Relaxed crystal structures

Fe2TiSi (Fm-3m), relaxed in r2SCAN+rVV10:
{"group": "Fm-3m", "cell": {"a": 5.633}, "sites": [["Fe", "8c", 0.25, 0.25, 0.25], ["Ti", "4a", 0, 0, 0], ["Si", "4b", 0.5, 0.5, 0.5]]}
